Relaxed surfaces of NbSc2N3 (P-3m1)

Miller indices refer to the conventional cell with roughly a = 3.2 Å, c = 7.7 Å. A slab's termination, or an adsorbate's site, needn't be the most stable one. Unless it was free, the lattice is the bulk crystal's, which may come from another functional.

A (01-12) slab (15 N, 5 Nb and 10 Sc atoms), relaxed in r2SCAN:
30
Lattice="3.1429 0 0 0 9.4606 0 0 0 23.8271" pbc="T T F"
N 0 0.018 7.371
Sc 1.571 1.603 7.498
N 0 3.216 7.46
Sc 1.571 4.781 7.487
N 0 6.446 7.477
Nb 1.571 7.994 7.69
N 1.571 4.742 9.644
N 1.571 1.59 9.679
Sc 0 3.156 9.664
Sc 0 6.299 9.729
N 1.571 7.874 9.729
Nb 0 9.457 9.672
N 0 0.025 11.944
Nb 1.571 1.566 11.914
N 0 3.107 11.883
Sc 1.571 4.689 11.936
N 0 6.296 11.914
Sc 1.571 7.904 11.891
N 1.571 1.542 14.148
N 1.571 4.719 14.098
Sc 0 6.294 14.098
Nb 0 3.136 14.155
N 1.571 7.851 14.183
Sc 0 9.437 14.163
Nb 1.571 4.599 16.137
Sc 1.571 1.529 16.329
Sc 1.571 7.812 16.34
N 0 6.147 16.35
N 0 9.377 16.367
N 0 3.114 16.456
